Relaxed structures from a DFT study of Co(CH3CH(CH3)NCHCHNC(CH3)CH3)(iPr-dad) adsorbed on Al/Co-terminated CoAl(110)

They can include metastable forms and reference structures, such as a clean host or a free molecule. Learned potentials proposed many of the starting structures, and made any amorphous part.

A slab (Al56C16Co57H31N4), relaxed in rev-vdW-DF2 with the first 56 atoms held:
164
Lattice="13.9062 0 0 -4.6354 11.472 0 0 0 25" pbc="T T F"
Al 0 0 6
Al 6.953 0 6
Co 4.635 0.819 6
Co 11.589 0.819 6
Al 2.318 1.639 6
Al 9.271 1.639 6
Co 0 2.458 6
Co 6.953 2.458 6
Al 4.635 3.278 6
Al 11.589 3.278 6
Co 2.318 4.097 6
Co 9.271 4.097 6
Al 0 4.917 6
Al 6.953 4.917 6
Co -2.318 5.736 6
Co 4.635 5.736 6
Al 2.318 6.555 6
Al 9.271 6.555 6
Co 0 7.375 6
Co 6.953 7.375 6
Al -2.318 8.194 6
Al 4.635 8.194 6
Co 2.318 9.014 6
Co 9.271 9.014 6
Al 0 9.833 6
Al 6.953 9.833 6
Co -2.318 10.653 6
Co 4.635 10.653 6
Al 3.477 0 8.007
Al 10.43 0 8.007
Co 1.159 0.819 8.007
Co 8.112 0.819 8.007
Al 5.794 1.639 8.007
Al 12.747 1.639 8.007
Co 3.477 2.458 8.007
Co 10.43 2.458 8.007
Al 1.159 3.278 8.007
Al 8.112 3.278 8.007
Co -1.159 4.097 8.007
Co 5.794 4.097 8.007
Al 3.477 4.917 8.007
Al 10.43 4.917 8.007
Co 1.159 5.736 8.007
Co 8.112 5.736 8.007
Al -1.159 6.555 8.007
Al 5.794 6.555 8.007
Co 3.477 7.375 8.007
Co 10.43 7.375 8.007
Al 1.159 8.194 8.007
Al 8.112 8.194 8.007
Co -1.159 9.014 8.007
Co 5.794 9.014 8.007
Al -3.477 9.833 8.007
Al 3.477 9.833 8.007
Co 1.159 10.653 8.007
Co 8.112 10.653 8.007
Al 6.956 0.01 10.021
Co 4.628 0.815 9.971
Co 11.564 0.823 10.042
Al 2.316 1.635 10.001
Co 6.977 2.438 10.008
Co 0.009 2.473 9.964
Al 4.629 3.273 9.989
Al 11.595 3.285 10.025
Co 2.311 4.09 9.973
Co 9.297 4.075 10.017
Al 0.002 4.928 10.003
Al 6.958 4.921 9.991
Co -2.311 5.739 9.993
Co 4.625 5.749 9.979
Al 2.319 6.546 10.029
Al 9.277 6.562 10.006
Co 0.015 7.382 10.01
Co 6.94 7.404 10.011
Al -2.317 8.194 10.01
Al 4.633 8.195 10.049
Co 2.294 8.981 10.006
Co 9.269 9.015 9.987
Al -0.017 9.829 9.996
Co -2.321 10.653 9.986
Co 4.645 10.661 10.038
Al -4.626 11.47 9.984
Al 9.278 1.627 10.094
Al 6.944 9.835 10.069
Co 1.165 0.812 11.924
Co 3.458 2.441 11.925
Co -1.13 4.133 11.939
Co 5.78 4.084 11.899
Co 1.152 5.72 11.924
Co 8.121 5.764 11.92
Co 10.429 7.39 11.942
Co -1.156 9.017 11.931
Al 3.354 9.805 11.916
Co 1.081 10.669 11.897
Co 8.198 10.672 11.922
Al 5.73 1.659 12.014
Al 12.825 1.66 11.968
Al 8.064 3.358 12.029
Al 3.483 4.844 12.043
Al 5.825 6.474 12.016
Al 3.442 0.001 12.121
Co 10.436 2.519 12.113
Al 1.171 3.27 12.114
Al 10.434 4.973 12.098
Al -1.157 6.581 12.123
Co 3.514 7.261 12.094
Al 8.122 8.218 12.087
Al -3.446 9.827 12.145
Co 8.052 0.864 12.214
Co 5.714 8.971 12.175
Al 10.587 0.036 12.279
Al 1.142 8.221 12.292
Co 4.442 10.489 13.728
N 10.833 1.518 13.815
C 8.374 1.815 14.027
C 9.748 2.337 14.028
C 2.972 7.275 14.015
C 4.395 7.593 13.956
N 5.161 8.798 14.105
N 8.025 0.487 14.221
H -1.434 3.743 14.19
N 1.803 8.106 14.232
H 12.835 1.19 14.317
H 4.966 6.725 14.324
H 1.512 11.019 14.332
H 7.661 2.561 14.403
H 2.816 6.272 14.437
H 7.332 7.001 14.411
H 5.637 2.076 14.502
H -0.418 9.312 14.587
H 9.888 3.216 14.671
C 11.963 1.694 14.783
H 6.931 9.507 14.911
C 6.748 0.213 14.984
C 12.354 3.133 15.109
C 6.202 8.734 15.202
C 5.906 1.43 15.355
C 6.962 7.414 15.363
C 1.16 8.063 15.362
H -0.961 7.895 15.509
C -0.19 8.687 15.464
H -0.581 3.131 15.627
H 4.954 1.071 15.776
H 11.622 3.633 15.763
H 6.793 11.343 15.829
H 6.358 6.638 15.862
H 7.843 7.602 15.996
H 2.979 9.982 16.022
C 11.621 0.924 16.057
H 6.402 2.052 16.119
C 2.486 10.932 16.259
H -0.281 9.276 16.39
H 10.723 1.347 16.537
H 1.33 6.272 16.511
C 5.573 9.1 16.548
H 5.111 10.094 16.522
C 1.682 7.32 16.553
H 2.779 7.297 16.575
H 12.457 0.983 16.771
H 4.8 8.364 16.823
H 7.811 0.065 16.87
H 1.585 10.734 16.86
H 6.34 9.09 17.338
H 1.299 7.757 17.485

A slab (Al56C16Co57H31N4, net moment 2.9 μB), relaxed in rev-vdW-DF2 with the first 56 atoms held:
164
Lattice="13.9062 0 0 -4.6354 11.472 0 0 0 25" pbc="T T F"
Al 0 0 6
Al 6.953 0 6
Co 4.635 0.819 6
Co 11.589 0.819 6
Al 2.318 1.639 6
Al 9.271 1.639 6
Co 0 2.458 6
Co 6.953 2.458 6
Al 4.635 3.278 6
Al 11.589 3.278 6
Co 2.318 4.097 6
Co 9.271 4.097 6
Al 0 4.917 6
Al 6.953 4.917 6
Co -2.318 5.736 6
Co 4.635 5.736 6
Al 2.318 6.555 6
Al 9.271 6.555 6
Co 0 7.375 6
Co 6.953 7.375 6
Al -2.318 8.194 6
Al 4.635 8.194 6
Co 2.318 9.014 6
Co 9.271 9.014 6
Al 0 9.833 6
Al 6.953 9.833 6
Co -2.318 10.653 6
Co 4.635 10.653 6
Al 3.477 0 8.007
Al 10.43 0 8.007
Co 1.159 0.819 8.007
Co 8.112 0.819 8.007
Al 5.794 1.639 8.007
Al 12.747 1.639 8.007
Co 3.477 2.458 8.007
Co 10.43 2.458 8.007
Al 1.159 3.278 8.007
Al 8.112 3.278 8.007
Co -1.159 4.097 8.007
Co 5.794 4.097 8.007
Al 3.477 4.917 8.007
Al 10.43 4.917 8.007
Co 1.159 5.736 8.007
Co 8.112 5.736 8.007
Al -1.159 6.555 8.007
Al 5.794 6.555 8.007
Co 3.477 7.375 8.007
Co 10.43 7.375 8.007
Al 1.159 8.194 8.007
Al 8.112 8.194 8.007
Co -1.159 9.014 8.007
Co 5.794 9.014 8.007
Al -3.477 9.833 8.007
Al 3.477 9.833 8.007
Co 1.159 10.653 8.007
Co 8.112 10.653 8.007
Al 0.008 -0.001 9.997
Co 4.647 0.812 10.036
Co 11.576 0.825 10.043
Al 2.309 1.639 9.992
Al 9.305 1.664 10.022
Co 6.969 2.445 10.04
Co 0.007 2.465 9.982
Al 4.641 3.277 10.002
Al 11.601 3.289 10.003
Co 2.315 4.101 9.984
Co 9.27 4.079 10.042
Al 0.014 4.925 10.003
Al 6.959 4.913 10.002
Co -2.31 5.737 9.988
Co 4.638 5.737 9.978
Al 2.321 6.555 10.005
Al 9.27 6.554 10.005
Co -0.005 7.371 9.985
Co 6.949 7.373 9.976
Al -2.328 8.184 10.001
Al 4.628 8.198 10.008
Co 2.316 9.037 10.047
Co 9.276 9.01 9.985
Al -0.009 9.823 10.011
Al 6.948 9.834 10.006
Co -2.324 10.643 9.979
Al 2.28 11.45 10.01
Co 4.618 10.67 10.065
Co 1.165 0.82 11.938
Co 8.1 0.818 11.862
Co 3.443 2.462 11.889
Co -1.113 4.129 11.907
Co 5.808 4.103 11.907
Co 1.17 5.733 11.944
Co 8.106 5.733 11.923
Co 3.477 7.367 11.93
Co 10.432 7.371 11.943
Co -1.198 8.971 11.906
Co 5.786 8.995 11.91
Co 8.16 10.629 11.9
Al 12.799 1.631 12.037
Co 10.519 2.51 12.02
Co 1.09 10.622 12.046
Al -1.207 11.47 12.024
Al 1.167 3.278 12.143
Al 3.481 4.917 12.09
Al 10.426 4.948 12.062
Al -1.154 6.55 12.141
Al 5.792 6.549 12.092
Al 1.156 8.155 12.053
Al 8.12 8.173 12.073
Al -3.471 9.828 12.142
Al 5.781 1.684 12.25
Al 5.859 11.429 12.277
Al 8.09 3.288 12.36
Al 3.494 9.809 12.359
C 10.999 1.891 13.908
C 10.071 2.99 13.941
C 1.598 10.195 13.94
C 0.525 11.176 13.933
Co 8.408 0.732 14.015
N 10.537 0.546 14.165
N 5.356 1.106 14.197
N 8.671 2.71 14.192
H 12.007 2.13 14.277
H 1.24 9.23 14.336
N 2.991 10.407 14.267
H -0.417 10.767 14.327
H 10.444 3.934 14.373
H 5.338 3.661 14.511
H 5.967 9.387 14.489
H 7.699 9.757 14.53
H 7.516 5.15 14.724
H 3.91 7.83 14.701
C 4.681 1.699 15.144
C 6.759 9.861 15.097
H 13.2 0.505 15.177
H 3.678 3.573 15.157
C 4.706 3.184 15.275
H 2.297 7.831 15.448
C 6.483 11.338 15.37
H 2.825 0.725 15.545
C 8.167 3.217 15.504
H 9.095 5.205 15.539
C 3.32 8.228 15.542
H 7.143 2.821 15.576
C 8.095 4.744 15.569
C 3.362 9.758 15.569
H 4.403 10.049 15.746
C 12.394 0.505 15.929
H 6.857 9.3 16.041
C 3.769 0.959 16.077
H 5.725 11.41 16.176
H 12.237 1.532 16.29
H 5.043 3.477 16.285
H 4.2 0.009 16.42
H 7.613 5.058 16.509
H 3.742 7.835 16.481
H 10.018 2.993 16.646
H 1.473 9.981 16.645
H 8.972 1.551 16.672
C 8.972 2.652 16.679
C 2.519 10.317 16.72
H 2.527 11.419 16.719
H 8.097 11.373 16.785
H 3.517 1.58 16.946
H 8.539 2.987 17.634
H 2.912 9.967 17.686

A slab (Al56C16Co57H31N4, net moment 1.6 μB), relaxed in rev-vdW-DF2 with the first 56 atoms held:
164
Lattice="13.9062 0 0 -4.6354 11.472 0 0 0 25" pbc="T T F"
Al 0 0 6
Al 6.953 0 6
Co 4.635 0.819 6
Co 11.589 0.819 6
Al 2.318 1.639 6
Al 9.271 1.639 6
Co 0 2.458 6
Co 6.953 2.458 6
Al 4.635 3.278 6
Al 11.589 3.278 6
Co 2.318 4.097 6
Co 9.271 4.097 6
Al 0 4.917 6
Al 6.953 4.917 6
Co -2.318 5.736 6
Co 4.635 5.736 6
Al 2.318 6.555 6
Al 9.271 6.555 6
Co 0 7.375 6
Co 6.953 7.375 6
Al -2.318 8.194 6
Al 4.635 8.194 6
Co 2.318 9.014 6
Co 9.271 9.014 6
Al 0 9.833 6
Al 6.953 9.833 6
Co -2.318 10.653 6
Co 4.635 10.653 6
Al 3.477 0 8.007
Al 10.43 0 8.007
Co 1.159 0.819 8.007
Co 8.112 0.819 8.007
Al 5.794 1.639 8.007
Al 12.747 1.639 8.007
Co 3.477 2.458 8.007
Co 10.43 2.458 8.007
Al 1.159 3.278 8.007
Al 8.112 3.278 8.007
Co -1.159 4.097 8.007
Co 5.794 4.097 8.007
Al 3.477 4.917 8.007
Al 10.43 4.917 8.007
Co 1.159 5.736 8.007
Co 8.112 5.736 8.007
Al -1.159 6.555 8.007
Al 5.794 6.555 8.007
Co 3.477 7.375 8.007
Co 10.43 7.375 8.007
Al 1.159 8.194 8.007
Al 8.112 8.194 8.007
Co -1.159 9.014 8.007
Co 5.794 9.014 8.007
Al -3.477 9.833 8.007
Al 3.477 9.833 8.007
Co 1.159 10.653 8.007
Co 8.112 10.653 8.007
Al 0.009 0.008 9.998
Al 6.956 0.004 10.04
Co 4.64 0.815 9.988
Co 11.592 0.83 10.022
Al 2.327 1.641 10.013
Co 6.974 2.429 10.006
Co 0.001 2.461 9.994
Al 4.636 3.267 9.997
Al 11.587 3.288 10.028
Co 2.315 4.093 9.981
Co 9.286 4.081 9.998
Al 0.002 4.921 10
Al 6.953 4.911 9.997
Co -2.315 5.742 9.988
Co 4.62 5.749 9.997
Al 2.319 6.545 10.032
Al 9.272 6.561 10.003
Co 0.002 7.371 9.981
Co 6.932 7.397 10.011
Al -2.316 8.195 10.013
Co 2.316 8.993 9.998
Co 9.262 9.032 10.005
Al -0.012 9.831 9.991
Al 6.951 9.828 10.04
Co 4.642 10.647 10.014
Co -2.319 10.656 9.993
Al 9.282 1.631 10.055
Al 4.63 8.193 10.059
Co 1.183 0.806 11.928
Co 3.499 2.452 11.94
Co -1.133 4.141 11.925
Co 5.777 4.056 11.915
Co 1.137 5.716 11.934
Co 8.116 5.757 11.916
Co 10.428 7.378 11.937
Co -1.138 9.017 11.935
Co 1.077 10.64 11.919
Co 8.211 10.628 11.938
Al 8.076 3.352 12.034
Al 5.812 6.461 12.035
Al 3.338 9.828 11.989
Al 5.951 11.438 12.048
Al 3.465 0.007 12.135
Co 8.206 0.829 12.149
Al 5.802 1.616 12.092
Al 12.783 1.68 12.056
Co 10.379 2.519 12.07
Al 1.179 3.278 12.104
Al 3.471 4.868 12.073
Al 10.429 4.96 12.099
Al -1.168 6.579 12.13
Co 3.484 7.33 12.122
Al 1.131 8.172 12.075
Al 8.119 8.182 12.082
Al -3.421 9.802 12.115
Co 5.759 8.988 12.153
N 11.996 0.742 13.649
Co 4.614 10.571 13.727
C 11.173 1.938 13.817
C 4.531 7.592 13.894
N 8.783 0.939 14.046
C 9.736 2 14.009
H 0.841 0.7 14.08
C 3.106 7.466 14.136
N 5.276 8.804 14.056
H 11.695 2.77 14.321
H 5.098 6.714 14.263
H 6.876 2.984 14.461
H 2.81 6.475 14.503
H 9.418 2.888 14.567
H 8.106 8.307 14.581
N 2.375 8.574 14.61
H 6.907 0.432 14.748
H 8.248 10.681 14.746
H 0.59 6.417 14.767
C 12.745 0.298 14.872
C 0.223 0.933 14.978
H 7.137 6.882 15.026
C 7.728 1.059 15.128
H 0.163 2.029 15.072
C 7.352 7.929 15.291
C 1.293 8.389 15.305
C 6.1 8.803 15.313
H -0.52 9.523 15.333
C 7.178 2.462 15.384
H 6.426 9.845 15.427
H 0.963 10.512 15.407
C 0.748 7.034 15.673
C 0.501 9.579 15.75
H 0.768 0.536 15.85
H 7.889 3.1 15.931
H 6.274 2.369 16.006
H 10.916 0.239 16.07
C 11.962 0.559 16.16
H -0.212 7.123 16.197
H 1.451 6.48 16.318
H 7.816 7.935 16.29
H 3.966 10.911 16.299
C 8.232 0.465 16.443
H 11.964 1.629 16.417
C 5.228 8.429 16.522
H 4.24 8.907 16.476
H 5.073 7.34 16.577
H 0.401 9.59 16.849
H 9.041 1.077 16.87
H 12.423 0.011 16.996
H 7.41 0.429 17.175
H 5.729 8.743 17.45

A slab (Al56C16Co57H31N4), relaxed in rev-vdW-DF2 with the first 56 atoms held:
164
Lattice="13.9062 0 0 -4.6354 11.472 0 0 0 25" pbc="T T F"
Al 0 0 6
Al 6.953 0 6
Co 4.635 0.819 6
Co 11.589 0.819 6
Al 2.318 1.639 6
Al 9.271 1.639 6
Co 0 2.458 6
Co 6.953 2.458 6
Al 4.635 3.278 6
Al 11.589 3.278 6
Co 2.318 4.097 6
Co 9.271 4.097 6
Al 0 4.917 6
Al 6.953 4.917 6
Co -2.318 5.736 6
Co 4.635 5.736 6
Al 2.318 6.555 6
Al 9.271 6.555 6
Co 0 7.375 6
Co 6.953 7.375 6
Al -2.318 8.194 6
Al 4.635 8.194 6
Co 2.318 9.014 6
Co 9.271 9.014 6
Al 0 9.833 6
Al 6.953 9.833 6
Co -2.318 10.653 6
Co 4.635 10.653 6
Al 3.477 0 8.007
Al 10.43 0 8.007
Co 1.159 0.819 8.007
Co 8.112 0.819 8.007
Al 5.794 1.639 8.007
Al 12.747 1.639 8.007
Co 3.477 2.458 8.007
Co 10.43 2.458 8.007
Al 1.159 3.278 8.007
Al 8.112 3.278 8.007
Co -1.159 4.097 8.007
Co 5.794 4.097 8.007
Al 3.477 4.917 8.007
Al 10.43 4.917 8.007
Co 1.159 5.736 8.007
Co 8.112 5.736 8.007
Al -1.159 6.555 8.007
Al 5.794 6.555 8.007
Co 3.477 7.375 8.007
Co 10.43 7.375 8.007
Al 1.159 8.194 8.007
Al 8.112 8.194 8.007
Co -1.159 9.014 8.007
Co 5.794 9.014 8.007
Al -3.477 9.833 8.007
Al 3.477 9.833 8.007
Co 1.159 10.653 8.007
Co 8.112 10.653 8.007
Al 6.956 0.008 10.034
Co 4.631 0.813 9.976
Co 11.565 0.825 10.041
Al 2.32 1.635 10.002
Co 6.976 2.437 10.01
Co 0.01 2.473 9.962
Al 4.628 3.273 9.992
Al 11.595 3.286 10.018
Co 2.311 4.094 9.977
Co 9.295 4.075 10.016
Al 0.002 4.924 10.002
Al 6.955 4.92 9.992
Co -2.313 5.739 9.989
Co 4.62 5.752 9.989
Al 2.321 6.548 10.034
Al 9.274 6.562 10.004
Co 0.005 7.372 9.985
Co 6.935 7.405 10.011
Al -2.318 8.198 10.013
Co 2.308 8.989 9.991
Co 9.27 9.015 9.985
Al -0.018 9.827 9.993
Co -2.318 10.652 9.99
Co 4.643 10.659 10.046
Al -4.623 11.47 9.982
Al 9.277 1.626 10.096
Al 4.631 8.196 10.06
Al 6.945 9.839 10.062
Co 1.167 0.81 11.923
Co 3.462 2.447 11.926
Co -1.137 4.131 11.934
Co 5.773 4.087 11.901
Co 1.145 5.717 11.934
Co 8.111 5.766 11.917
Co 10.427 7.392 11.939
Co -1.151 9.019 11.94
Co 1.067 10.646 11.906
Co 8.201 10.672 11.916
Al 5.735 1.648 12.024
Al 12.831 1.657 11.964
Al 8.06 3.357 12.03
Al 5.813 6.484 12.02
Al 3.337 9.8 11.956
Al 3.442 0.003 12.143
Co 10.447 2.534 12.102
Al 1.174 3.263 12.103
Al 3.472 4.863 12.061
Al 10.424 4.977 12.092
Al -1.167 6.583 12.11
Co 3.486 7.307 12.137
Al 1.13 8.181 12.113
Al 8.125 8.218 12.073
Co 8.063 0.861 12.223
Co 5.742 8.998 12.162
Al -3.443 9.827 12.15
Al 10.602 0.057 12.29
Co 4.49 10.493 13.733
N 10.873 1.559 13.81
C 4.591 7.607 13.938
C 8.415 1.83 14.028
C 9.782 2.369 14.021
H -1.354 3.775 14.117
N 5.308 8.837 14.089
N 8.08 0.502 14.232
H 5.218 6.745 14.235
C 3.191 7.296 14.164
H 12.872 1.226 14.328
H 7.697 2.569 14.409
H 7.547 7.132 14.394
H 1.616 10.979 14.435
H 5.67 2.052 14.47
H 0.846 5.762 14.508
H 3.073 6.252 14.487
H 9.914 3.252 14.659
N 2.236 8.209 14.65
C 12.003 1.753 14.776
H 7.038 9.626 14.917
C 6.827 0.235 15.037
C 12.409 3.197 15.057
C 6.343 8.814 15.191
C 5.947 1.443 15.347
C 7.157 7.526 15.346
C 1.184 7.747 15.264
H -0.857 8.388 15.265
H 0.316 9.72 15.399
C 0.915 6.285 15.49
H -0.535 3.202 15.592
H 11.674 3.734 15.676
C 0.109 8.691 15.708
H 5.001 1.073 15.772
H 6.579 6.725 15.834
H 6.787 11.449 15.88
H -0.036 6.133 16.018
H 8.026 7.745 15.985
C 11.648 1.031 16.074
H 6.413 2.107 16.094
H 1.72 5.789 16.057
H 3.049 10.063 16.166
C 2.612 11.05 16.351
H 10.766 1.494 16.547
C 5.667 9.127 16.528
H 5.186 10.111 16.516
H 12.489 1.087 16.781
H 4.898 8.37 16.751
H -0.015 8.648 16.805
H 7.979 0.215 16.875
H 1.738 10.926 17.008
H 6.41 9.108 17.34

A slab (Al56C16Co57H31N4, net moment 0.2 μB), relaxed in rev-vdW-DF2 with the first 56 atoms held:
164
Lattice="13.9062 0 0 -4.6354 11.472 0 0 0 25" pbc="T T F"
Al 0 0 6
Al 6.953 0 6
Co 4.635 0.819 6
Co 11.589 0.819 6
Al 2.318 1.639 6
Al 9.271 1.639 6
Co 0 2.458 6
Co 6.953 2.458 6
Al 4.635 3.278 6
Al 11.589 3.278 6
Co 2.318 4.097 6
Co 9.271 4.097 6
Al 0 4.917 6
Al 6.953 4.917 6
Co -2.318 5.736 6
Co 4.635 5.736 6
Al 2.318 6.555 6
Al 9.271 6.555 6
Co 0 7.375 6
Co 6.953 7.375 6
Al -2.318 8.194 6
Al 4.635 8.194 6
Co 2.318 9.014 6
Co 9.271 9.014 6
Al 0 9.833 6
Al 6.953 9.833 6
Co -2.318 10.653 6
Co 4.635 10.653 6
Al 3.477 0 8.007
Al 10.43 0 8.007
Co 1.159 0.819 8.007
Co 8.112 0.819 8.007
Al 5.794 1.639 8.007
Al 12.747 1.639 8.007
Co 3.477 2.458 8.007
Co 10.43 2.458 8.007
Al 1.159 3.278 8.007
Al 8.112 3.278 8.007
Co -1.159 4.097 8.007
Co 5.794 4.097 8.007
Al 3.477 4.917 8.007
Al 10.43 4.917 8.007
Co 1.159 5.736 8.007
Co 8.112 5.736 8.007
Al -1.159 6.555 8.007
Al 5.794 6.555 8.007
Co 3.477 7.375 8.007
Co 10.43 7.375 8.007
Al 1.159 8.194 8.007
Al 8.112 8.194 8.007
Co -1.159 9.014 8.007
Co 5.794 9.014 8.007
Al -3.477 9.833 8.007
Al 3.477 9.833 8.007
Co 1.159 10.653 8.007
Co 8.112 10.653 8.007
Co 4.644 0.826 10.006
Co 11.594 0.856 10.026
Al 2.336 1.643 9.991
Al 9.274 1.616 10.02
Co -0.001 2.462 10.011
Co 6.932 2.455 9.97
Al 11.598 3.274 10.043
Co 2.326 4.106 9.986
Co 9.28 4.104 9.964
Al 6.917 4.904 9.994
Co -2.313 5.746 10.019
Co 4.636 5.719 10.01
Al 2.306 6.56 10.012
Al 9.27 6.584 10.017
Co -0.013 7.369 10.01
Co 6.966 7.375 10.01
Al -2.332 8.189 10.05
Al 4.626 8.206 10
Co 2.311 9.017 9.998
Co 9.26 9.001 10.016
Al -0.001 9.827 10.021
Al 6.944 9.843 9.992
Co -2.301 10.644 9.981
Co 4.621 10.66 9.989
Al -4.616 11.47 9.989
Al 2.315 11.469 10.025
Al 4.64 3.279 10.055
Al -0.012 4.912 10.057
Co 1.229 0.824 11.899
Al 8.18 3.279 11.86
Co 8.081 5.704 11.921
Co 3.459 7.382 11.93
Co 5.783 9.049 11.919
Co 8.124 10.656 11.882
Co 8.073 0.804 11.979
Co 3.461 2.443 11.952
Al 1.191 3.3 12.043
Al 10.395 4.914 11.995
Co 1.171 5.752 11.957
Al 5.76 6.653 12.009
Co -1.16 9.004 11.962
Al -3.466 9.851 12.049
Co 1.16 10.638 11.951
Al 5.786 1.624 12.143
Al 12.874 1.57 12.122
Co 10.411 2.454 12.067
Co -1.276 4.071 12.084
Al 3.481 4.934 12.102
Co 10.334 7.318 12.094
Al 1.155 8.198 12.147
Al 3.474 9.827 12.14
Al -1.141 11.454 12.131
Al 5.802 11.461 12.057
Co 5.831 4.142 12.151
Al -1.178 6.544 12.153
Al 8.063 8.296 12.25
N 12.521 2.744 13.649
Co 7.178 2.782 13.736
C 7.104 5.746 13.729
N 9.002 7.388 13.741
C 8.548 6.013 13.795
C 11.224 2.131 13.876
C 10.01 2.874 14.05
N 6.451 4.497 14.047
H 6.497 6.615 14.083
H 11.267 1.122 14.316
H 0.472 3.262 14.395
H 10.112 3.921 14.356
H 4.011 3.252 14.51
H 9.128 5.359 14.46
N 8.793 2.262 14.601
H -3.642 9.845 14.672
C -0.5 2.954 14.832
H 8.483 9.86 14.777
H 0.144 0.887 14.94
H -2.375 7.676 14.947
H 4.882 5.547 14.988
H -1.057 5.026 15.097
C 9.384 7.893 15.101
H 6.86 0.751 15.237
C 5.521 4.665 15.208
C 9.397 9.411 15.198
C 4.621 3.454 15.405
C -0.236 1.669 15.616
H 5.213 2.549 15.617
H 10.721 6.215 15.568
C 10.711 7.314 15.589
C 8.814 1.53 15.684
C -0.98 4.11 15.702
H 8.576 7.528 15.769
C 7.557 0.827 16.087
H 12.773 1.286 16.123
H 11.94 3.904 16.149
H 3.945 3.631 16.256
H 9.482 9.707 16.256
H 10.466 0.368 16.442
H 0.528 1.858 16.387
H 6.965 5.846 16.359
H 3.154 11.283 16.446
H 10.749 2.13 16.46
H -0.271 4.294 16.524
C 6.336 4.951 16.474
C 9.989 1.354 16.594
H -2.999 7.632 16.625
H 6.994 4.097 16.704
H 7.059 1.355 16.919
H 5.664 5.115 17.329
H 9.638 1.371 17.638
